Relaxed structures: amorphous Si oxynitride with 52% N

A learned potential made each cell by melting and quenching, and DFT then relaxed it at 0 K.

A cell of the glass, with its volume free (N32O30Si39), relaxed in r2SCAN+rVV10:
101
Lattice="10.6127 0 0 0 10.6127 0 0 0 10.6127" pbc="T T T"
N 0.324 6.345 0.072
Si 1.567 9.013 0.429
Si 4.877 2.748 0.502
N 8.882 8.212 0.467
O 10.588 1.573 0.599
O 6.54 3.248 0.656
N 4.713 1.103 0.761
N 2.024 10.598 0.771
N 0.968 4.172 1.114
Si 2.371 3.256 1.234
N 5.417 6.597 1.177
N 3.967 3.969 1.305
O 5.249 9.376 1.271
Si 4.002 5.667 1.463
Si 1.098 6.63 1.627
O 8.866 4.376 1.673
N 0.744 8.307 1.785
Si 7.654 3.328 1.997
N 2.607 6.174 2.047
Si 9.65 8.726 1.997
N 9.102 10.327 2
Si 4.908 0.167 2.172
Si 10.05 1.231 2.153
Si 10.376 4.251 2.325
Si 2.165 0.552 2.412
N 8.402 1.921 2.431
O 2.451 2.159 2.381
Si 5.524 7.96 2.351
O 6.25 0.593 2.874
O 0.686 0.424 3.037
Si 7.852 0.399 2.96
O 0.107 5.842 2.951
O 6.585 3.845 3.102
O 4.061 8.033 3.091
N 3.592 0.004 3.209
N 10.6 2.834 3.23
N 6.731 8.241 3.391
N 9.42 8.066 3.599
Si 10.54 7.005 4.324
Si 3.169 7.596 4.37
Si 7.969 8.684 4.419
O 8.074 10.352 4.434
Si 6.977 3.827 4.693
Si 0.33 2.784 4.849
O 8.433 4.504 4.772
O 3.941 6.234 4.809
N 1.505 7.374 4.834
Si 3.836 10.385 4.931
O 3.55 3.579 5.143
O 7.009 2.284 5.199
O 5.397 0.043 5.331
O 5.913 4.703 5.517
N 3.188 8.945 5.505
O 3.03 1.019 5.55
Si 4.322 4.936 5.624
N 0.344 4.121 5.742
O 0.661 1.474 5.756
N 9.849 6.548 5.827
Si 9.521 4.903 5.956
Si 6.165 1.236 6.119
O 8.123 8.413 6.072
Si 3.508 2.37 6.248
Si 1.784 8.288 6.391
O 5.012 2.173 6.808
Si 9.458 7.85 6.85
N 0.224 8.978 6.937
O 3.915 5.081 7.184
O 7.082 0.66 7.287
O 8.698 4.586 7.338
Si 0.917 1.811 7.381
N 2.447 2.628 7.548
O 9.99 2.276 7.679
N 2.543 7.564 7.813
Si 3.231 6.055 8.29
Si 9.166 3.448 8.379
O 9.326 7.329 8.446
Si 10.604 9.864 8.463
N 1 0.628 8.649
Si 7.711 0.804 8.763
N 8.922 10.156 8.863
N 7.768 2.637 8.985
Si 3.087 3.301 8.995
Si 3.576 8.314 9.119
N 4.257 9.812 9.07
N 2.335 4.881 9.227
N 4.493 6.805 9.167
N 4.843 3.19 9.435
O 10.196 4.118 9.413
Si 6.505 3.665 9.526
O 6.727 5.268 9.597
O 6.783 7.988 9.704
N 0.508 8.879 9.721
Si 10.031 7.577 9.942
Si 5.919 6.663 10.048
Si 7.89 9.198 10.022
N 6.855 10.611 10.047
Si 0.828 4.845 10.122
Si 1.298 1.119 10.304
N 2.362 2.462 10.295
Si 5.178 10.376 10.285
O 2.833 8.118 10.601

A cell of the glass, with its volume free (N32O28Si38), relaxed in r2SCAN+rVV10:
98
Lattice="10.5396 0 0 0 10.5396 0 0 0 10.5396" pbc="T T T"
O 5.104 7.138 0.043
Si 2.168 4.545 0.148
O 10.414 9.977 0.157
O 3.837 1.099 0.268
N 2.606 6.126 0.549
O 10.524 7.075 0.516
N 8.304 5.19 0.815
N 1.286 1.383 0.984
O 2.884 3.41 1.04
Si 0.086 2.705 1.085
Si 4.229 6.32 1.149
N 6.987 0.364 1.214
Si 2.883 1.792 1.342
N 9.146 2.086 1.263
Si 1.43 7.215 1.256
N 1.973 8.854 1.38
Si 0.872 10.292 1.406
O 4.683 9.57 1.645
Si 7.626 1.909 1.677
O 4.793 4.902 1.678
Si 3.463 8.773 2.299
Si 6.126 9.869 2.307
N 6.982 3.367 2.374
O 3.98 7.246 2.447
N 0.625 3.57 2.485
Si 7.945 4.919 2.453
O 1.17 6.495 2.706
O 6.733 8.422 2.835
N 3.153 1.265 3
Si 5.63 4.333 2.969
Si 0.371 5.161 3.146
N 0.622 10.478 3.177
N 9.264 5.501 3.344
N 6.639 5.69 3.355
O 8.341 0.125 3.744
O 5.837 0.156 3.695
O 3.086 9.233 3.789
Si 2.191 0.022 3.981
Si 6.702 7.295 4.046
Si 0.724 2.983 4.12
Si 9.87 0.371 4.237
N 4.808 3.498 4.205
Si 3.612 2.268 4.312
N 9.921 2.068 4.656
N 0.79 4.566 4.652
Si 7.04 0.336 4.766
O 2.105 2.549 4.842
N 8.164 7.369 5.017
Si 8.995 5.867 5.061
N 7.116 1.992 5.198
O 5.554 7.595 5.184
Si 5.627 2.723 5.594
Si 8.611 2.752 5.606
O 8.422 4.376 5.553
N 9.931 9.869 5.6
N 2.096 0.097 5.737
N 4.387 1.544 5.692
Si 8.617 8.787 5.991
N 7.116 9.653 5.986
Si 0.877 5.03 6.202
N 10.251 6.244 6.173
Si 5.802 8.59 6.498
Si 3.615 0.312 6.615
O 2.368 5.49 6.613
O 4.447 9.45 6.629
Si 0.806 9.895 6.596
O 5.842 3.696 6.87
O 1.22 8.353 6.855
O 8.832 2.243 7.104
O 0.363 3.926 7.314
Si 0.058 7.355 7.389
N 9.124 8.255 7.578
N 6.312 7.659 7.948
O 0.535 10.445 8.104
O 3.358 0.737 8.162
Si 2.44 5.798 8.199
O 3.756 6.684 8.395
Si 5.958 3.62 8.492
O 0.96 6.538 8.537
Si 8.692 2.18 8.698
Si 7.938 7.742 8.7
Si 0.763 3.548 8.831
N 2.363 4.257 9.009
Si 5.261 6.738 8.981
O 4.877 2.619 9.065
N 5.787 0.011 9.166
N 8.507 0.578 9.22
N 7.568 3.359 9.167
N 5.937 5.181 9.208
N 8.63 6.172 9.166
Si 4.526 1.022 9.319
N 10.404 2.164 9.259
Si 10.2 0.394 9.371
Si 7.533 4.965 9.803
O 7.727 8.731 9.99
Si 7.175 10.324 9.986
N 0.34 4.344 10.503
Si 9.689 5.809 10.52

A cell of the glass, with its volume free (N32O30Si39), relaxed in r2SCAN+rVV10:
101
Lattice="10.7993 0 0 0 10.7993 0 0 0 10.7993" pbc="T T T"
Si 0.339 2.07 0.004
N 1.722 9.835 0.188
Si 10.77 9.867 0.16
O 1.892 1.721 0.292
O 7.816 3.811 0.281
O 3.962 0.468 0.981
Si 2.346 0.4 1.128
Si 3.462 7.003 1.229
Si 7.638 6.775 1.306
N 6.226 2.399 1.385
N 4.179 5.379 1.409
N 10.246 2.121 1.496
O 1.851 7.055 1.578
N 9.894 10.01 1.679
N 0.326 4.754 1.824
Si 5.191 1.113 1.856
Si 7.303 3.766 1.915
N 6.79 5.467 2.015
N 7.282 8.325 1.998
Si 0.552 6.299 2.138
N 9.459 7.022 2.105
N 4.409 8.042 2.201
O 6.074 10.588 2.155
Si 10.451 0.67 2.441
Si 8.925 8.768 2.358
Si 10.252 3.546 2.466
N 1.416 0.476 2.626
Si 5.805 9.041 2.583
Si 5.227 5.25 2.833
O 4.356 1.659 3.104
N 8.573 3.705 3.084
O 5.671 3.745 3.507
O 0.17 3.146 3.885
N 0.692 6.906 3.872
Si 9.682 7.013 3.921
Si 4.344 7.564 3.925
N 9.758 0.685 4.017
N 9.154 8.623 4.061
N 4.616 5.985 4.165
Si 1.652 0.254 4.341
Si 4.841 2.566 4.312
N 5.419 8.959 4.272
O 3.227 0.066 4.545
Si 8.625 4.228 4.75
Si 10.43 2.025 4.921
N 9.694 5.587 4.914
N 3.088 8.219 4.888
N 0.752 9.672 4.87
Si 9.829 9.961 4.928
Si 1.43 8.153 4.999
O 3.523 3.083 5.06
Si 4.065 9.608 5.125
O 5.708 1.597 5.346
Si 0.601 5.805 5.32
O 1.061 1.396 5.414
O 7.231 4.787 5.401
O 1.816 4.807 5.673
N 9.267 2.957 5.793
Si 3.175 4.081 6.284
N 0.829 7.204 6.296
N 9.099 10.078 6.369
Si 5.359 0.752 6.703
N 4.347 10.119 6.678
Si 6.469 4.702 6.84
N 4.795 4.421 6.972
Si 8.688 2.987 7.392
O 7.085 3.272 7.442
Si 8.034 10.135 7.507
N 6.467 10.636 7.649
O 4.759 1.722 7.818
N 2.764 3.41 7.846
O 6.944 5.921 7.818
Si 0.68 7.141 7.976
O 9.091 1.593 8.084
Si 5.116 9.529 8.103
O 9.214 4.265 8.229
Si 4.467 3.229 8.253
O 9.853 7.396 8.286
O 5.898 8.153 8.432
N 0.878 5.504 8.453
O 1.635 8.26 8.705
Si 1.859 4.211 9.018
Si 6.466 6.782 9.121
O 8.506 10.004 9.057
O 3.919 9.703 9.205
Si 10.348 4.734 9.259
Si 8.852 0.758 9.47
N 0.472 3.406 9.764
N 5.212 3.407 9.836
Si 9.344 7.258 9.827
O 5.305 6.016 9.888
Si 2.648 8.879 9.851
O 7.466 1.437 9.992
O 2.936 4.76 10.079
N 10.374 0.594 10.187
N 7.7 7.092 10.317
O 9.866 5.806 10.353
O 3.394 7.61 10.528
O 10.2 8.423 10.54
Si 6.665 2.723 10.571
Si 4.461 4.825 10.599

A cell of the glass, with its volume free (N32O30Si39), relaxed in r2SCAN+rVV10:
101
Lattice="10.7913 0 0 0 10.7913 0 0 0 10.7913" pbc="T T T"
O 0.263 7.278 0.086
Si 1.498 10.178 0.086
Si 6.901 2.612 0.332
Si 3.549 5.725 0.307
O 8.414 10.716 0.412
N 6.711 7.084 0.759
N 7.088 4.237 0.859
N 3.503 2.018 0.987
N 6.397 1.256 1.257
O 3.295 6.865 1.478
O 2.763 4.59 1.584
Si 10.761 7.481 1.675
O 9.197 7.605 1.73
O 1.731 10.572 1.652
Si 7.536 10.753 1.753
Si 4.822 1.312 1.978
Si 7.635 7.582 2.085
Si 3.24 3.114 2.243
O 7.228 9.212 2.28
O 8.719 3.423 2.425
O 0.755 6.211 2.353
Si 2.346 5.986 2.481
Si 7.514 4.531 2.586
O 0.421 8.719 2.639
N 4.425 10.623 2.553
O 8.425 0.699 2.879
O 10.718 1.933 2.917
N 4.762 2.786 2.897
Si 1.615 9.742 3.061
Si 9.141 2.093 3.223
N 7.651 6.22 3.154
N 2.22 3.039 3.636
N 2.83 8.643 3.762
Si 4.234 9.675 3.807
Si 1.069 1.838 4.053
N 6.646 4.225 4.061
N 2.837 5.828 4.063
N 1.403 0.166 4.314
Si 5.538 2.923 4.434
O 8.853 2.453 4.747
Si 6.859 5.834 4.654
O 5.639 6.925 4.73
Si 2.889 4.216 4.761
N 6.045 1.453 4.913
Si 2.438 7.303 4.96
N 5.229 9.582 5.162
N 4.355 3.737 5.449
O 0.411 2.064 5.584
Si 6.292 0.142 5.812
N 0.871 6.947 5.751
Si 5.121 8.002 5.83
O 1.795 4.296 5.894
Si 9.782 2.821 6
O 7.881 10.437 5.988
Si 1.147 10.642 6.032
N 9.982 4.546 6.113
O 1.939 9.223 6.148
N 7.487 5.984 6.279
N 3.554 7.457 6.27
Si 0.699 5.315 6.415
N 10.443 9.921 6.618
Si 0.103 8.066 6.949
Si 8.917 5.521 7.031
Si 9.009 0.1 7.074
O 2.089 0.707 7.096
Si 4.763 4.065 7.074
N 8.985 1.949 7.268
O 5.162 5.593 7.348
N 6.001 8.127 7.278
O 9.689 6.967 7.4
Si 2.733 8.478 7.384
N 6.098 3.042 7.475
N 5.938 0.186 7.575
Si 6.44 6.503 7.608
O 3.401 4.033 7.953
O 0.931 5.107 8.034
Si 7.77 2.971 8.082
O 8.478 4.436 8.226
N 1.294 8.031 8.248
Si 5.48 9.456 8.243
N 3.739 9.562 8.216
Si 2.989 0.325 8.422
Si 5.687 1.653 8.423
O 8.795 10.52 8.631
Si 2.231 4.629 8.887
N 4.103 1.55 8.997
N 6.937 6.393 9.218
N 7.084 2.2 9.52
O 6.101 9.11 9.712
N 2.034 0.581 9.832
O 2.034 3.358 9.912
N 2.453 6.048 9.855
Si 1.516 7.496 9.871
O 8.626 8.401 9.997
Si 7.111 7.863 10.078
Si 9.189 9.912 10.059
Si 2.919 2.007 10.209
O 10.725 9.941 10.492
N 4.849 4.976 10.559
O 2.267 8.764 10.597
Si 6.36 5.579 10.716
